Relaxed crystal structures

La2Zr2O5Se2 (I4/mmm), relaxed in r2SCAN:
{"group": "I4/mmm", "cell": {"a": 4.078, "c": 24.888}, "sites": [["La", "4e", 0, 0, 0.3352], ["Zr", "4e", 0, 0, 0.0783], ["O", "2a", 0, 0, 0], ["O", "8g", 0, 0.5, 0.0995], ["Se", "4e", 0, 0, 0.2041]]}

Y2Hf2O5Se2 (I4/mmm), relaxed in r2SCAN:
{"group": "I4/mmm", "cell": {"a": 3.944, "c": 24.362}, "sites": [["Y", "4e", 0, 0, 0.3343], ["Hf", "4e", 0, 0, 0.0796], ["O", "2a", 0, 0, 0], ["O", "8g", 0, 0.5, 0.1031], ["Se", "4e", 0, 0, 0.2065]]}

Y2Hf2O5S2 (I4/mmm), relaxed in r2SCAN:
{"group": "I4/mmm", "cell": {"a": 3.91, "c": 23.669}, "sites": [["Y", "4e", 0, 0, 0.328], ["Hf", "4e", 0, 0, 0.0821], ["O", "2a", 0, 0, 0], ["O", "8g", 0, 0.5, 0.1071], ["S", "4e", 0, 0, 0.2073]]}
